Relaxed structures from a DFT study of these cases:
- the reaction Zr* + F* + HCl(g) → ZrCl* + HF(g) at a top Zr atom (originally bonded to 6 F) on amorphous ZrF4
- the reaction ZrCl* + 3 F* → Zr vacancy + ZrF3Cl(g) at a top Zr atom (originally bonded to 6 F) on amorphous ZrF4
- the reaction Zr* + 4 F* → Zr vacancy + ZrF4(g) at a top Zr atom (originally bonded to 6 F) on amorphous ZrF4
- the reaction Zr* + 4 F* + HCl(g) → Zr vacancy + ZrF3Cl(g) + HF(g) at a top Zr atom (originally bonded to 6 F) on amorphous ZrF4
- the reaction Zr* + F* + SiCl4(g) → ZrCl* + SiFCl3(g) at a top Zr atom (originally bonded to 6 F) on amorphous ZrF4
- the reaction Zr* + 4 F* + SiCl4(g) → Zr vacancy + ZrF3Cl(g) + SiFCl3(g) at a top Zr atom (originally bonded to 6 F) on amorphous ZrF4
- a top Zr atom (originally bonded to 6 F) carrying 1 Cl (the surface has 1 F fewer) on amorphous ZrF4

They can include metastable forms and reference structures, such as a clean host or a free molecule. Learned potentials proposed many of the starting structures, and made any amorphous part.

A slab (80 F and 20 Zr atoms), relaxed in r2SCAN+rVV10 with the first 29 atoms held:
100
Lattice="11.8 0 0 0 11.8 0 0 0 32.5" pbc="T T F"
F 5.17 3.667 6
F 0.532 4.225 6.299
F 5.885 0.834 6.603
F 3.021 1.759 6.646
F 0.841 9.251 6.901
F 9.832 0.775 7.142
Zr 4.769 2.257 7.186
F 8.232 7.753 7.41
F 10.081 3.403 7.685
F 5.358 6.38 7.696
F 0.776 6.566 7.722
Zr 11.765 4.638 8.037
F 10.121 5.927 7.964
F 6.467 2.883 8.49
F 3.026 7.664 8.563
Zr 1.106 8.451 8.568
F 0.235 2.608 8.72
F 3.941 3.478 8.74
F 10.767 8.273 8.673
F 2.725 10.107 8.707
Zr 10.246 1.605 8.767
F 4.37 0.72 8.857
F 1.751 4.505 8.991
F 11.655 0.06 9.06
Zr 8.93 7.241 9.077
F 4.989 9.115 9.229
Zr 4.928 7.051 9.395
F 8.822 0.213 9.552
F 8.221 5.291 9.582
F 6.948 7.483 9.706
F 8.596 9.288 9.737
F 8.893 2.831 9.778
Zr 4.137 10.866 9.972
F 6.344 10.954 10.036
F 11.176 4.949 10.08
F 5.817 5.249 10.056
F 0.65 9.732 10.063
F 3.477 5.866 10.233
Zr 7.032 3.568 10.312
F 0.869 7.163 10.292
F 2.286 11.688 10.538
Zr 3.032 3.872 10.58
F 2.017 2.274 10.694
F 10.839 1.435 10.831
F 4.996 3.174 10.93
F 9.95 7.061 10.935
F 7.049 1.77 11.107
Zr 8.143 10.779 11.063
Zr 0.322 11.624 11.057
F 10.323 10.627 11.155
F 5.039 7.576 11.433
F 3.567 9.564 11.413
F 1.393 4.785 11.498
F 4.537 0.279 11.602
Zr 11.698 6.16 11.849
F 7.519 4.299 12.143
F 8.4 9.14 12.286
F 2.586 7.03 12.425
F 8.859 0.197 12.494
F 10.095 4.969 12.536
F 0.87 10.337 12.47
F 6.589 10.925 12.481
F 3.408 4.01 12.626
F 11.648 8.108 12.646
F 0.685 0.975 12.667
F 9.341 2.529 13.128
Zr 3.992 8.094 13.249
F 4.831 5.943 13.398
F 5.242 2.354 13.533
F 6.18 8.301 13.592
Zr 5.212 0.261 13.659
F 3.151 0.738 13.733
F 0.395 5.92 13.663
F 4.452 10.149 13.696
F 8.218 6.405 13.773
F 0.874 3.246 13.924
Zr 8.748 4.269 13.995
F 2.155 8.904 14.006
F 10.519 10.903 14.069
F 7.127 0.943 14.211
Zr 4.624 4.19 14.337
Zr 8.049 8.4 14.34
Zr 0.205 9.439 14.297
F 10.074 8.429 14.544
Zr 9.181 0.742 14.571
F 6.706 4.262 14.579
F 8.08 10.389 14.618
Zr 1.438 1.583 14.66
F 11.068 1.454 14.865
F 1.084 11.244 14.882
F 3.182 2.916 15.006
F 4.076 7.649 15.08
F 9.878 5.02 15.285
F 8.652 2.676 15.363
F 5.023 0.171 15.528
F 4.467 4.941 16.037
F 7.569 7.988 16.099
F 0.38 8.856 16.065
F 9.099 0.212 16.36
F 1.41 1.644 16.536

A slab (80 F and 20 Zr atoms), relaxed in r2SCAN+rVV10 with the first 29 atoms held:
100
Lattice="11.8 0 0 0 11.8 0 0 0 32.5" pbc="T T F"
F 5.17 3.667 6
F 0.532 4.225 6.299
F 5.885 0.834 6.603
F 3.021 1.759 6.646
F 0.841 9.251 6.901
F 9.832 0.775 7.142
Zr 4.769 2.257 7.186
F 8.232 7.753 7.41
F 10.081 3.403 7.685
F 5.358 6.38 7.696
F 0.776 6.566 7.722
Zr 11.765 4.638 8.037
F 10.121 5.927 7.964
F 6.467 2.883 8.49
F 3.026 7.664 8.563
Zr 1.106 8.451 8.568
F 0.235 2.608 8.72
F 3.941 3.478 8.74
F 10.767 8.273 8.673
F 2.725 10.107 8.707
Zr 10.246 1.605 8.767
F 4.37 0.72 8.857
F 1.751 4.505 8.991
F 11.655 0.06 9.06
Zr 8.93 7.241 9.077
F 4.989 9.115 9.229
Zr 4.928 7.051 9.395
F 8.822 0.213 9.552
F 8.221 5.291 9.582
F 6.938 7.491 9.722
F 8.598 9.3 9.738
F 8.866 2.805 9.757
Zr 4.142 10.887 9.949
F 5.812 5.234 9.998
F 6.337 10.955 10.031
F 11.156 4.941 10.079
F 0.654 9.726 10.078
F 3.489 5.876 10.24
F 0.793 7.153 10.232
Zr 7.014 3.563 10.338
F 2.283 11.684 10.528
Zr 3.031 3.872 10.583
F 2.008 2.277 10.701
F 10.843 1.409 10.842
F 4.982 3.144 10.917
F 9.928 7.064 10.948
F 7.022 1.735 11.098
Zr 8.133 10.786 11.064
Zr 0.323 11.601 11.072
F 10.324 10.6 11.193
F 3.577 9.577 11.41
F 1.385 4.829 11.464
F 5.04 7.583 11.483
F 4.518 0.265 11.6
Zr 11.701 6.182 11.845
F 7.805 4.173 12.086
F 2.481 7.338 12.106
F 8.253 9.094 12.258
F 8.849 0.183 12.504
F 0.969 10.306 12.487
F 6.561 10.942 12.483
F 3.328 4.037 12.601
F 10.205 4.984 12.624
F 11.622 8.153 12.637
F 0.706 0.952 12.68
F 5.547 5.228 12.737
Zr 3.897 8.183 13.105
F 9.473 2.479 13.198
F 5.223 2.375 13.536
F 0.553 6.028 13.627
Zr 5.237 0.317 13.656
F 8.209 6.382 13.734
F 4.409 10.141 13.687
F 3.177 0.749 13.763
F 5.99 8.176 13.807
F 0.762 3.252 13.974
Zr 8.801 4.226 14.032
F 10.53 10.882 14.033
F 7.159 0.975 14.214
Zr 4.686 4.329 14.236
F 3.893 6.466 14.162
F 2.219 8.768 14.183
Zr 7.997 8.346 14.324
Zr 0.196 9.438 14.298
F 10.024 8.439 14.512
Zr 9.218 0.732 14.588
F 6.837 4.135 14.606
F 8.039 10.334 14.583
Zr 1.475 1.628 14.661
F 11.129 1.36 14.949
F 3.159 3.038 14.92
F 1.116 11.203 14.87
F 9.846 5.08 15.335
F 8.772 2.631 15.425
F 5.084 0.076 15.51
F 4.815 4.927 16.019
F 7.604 7.942 16.105
F 0.319 8.836 16.063
F 9.097 0.127 16.352
F 1.54 1.599 16.535
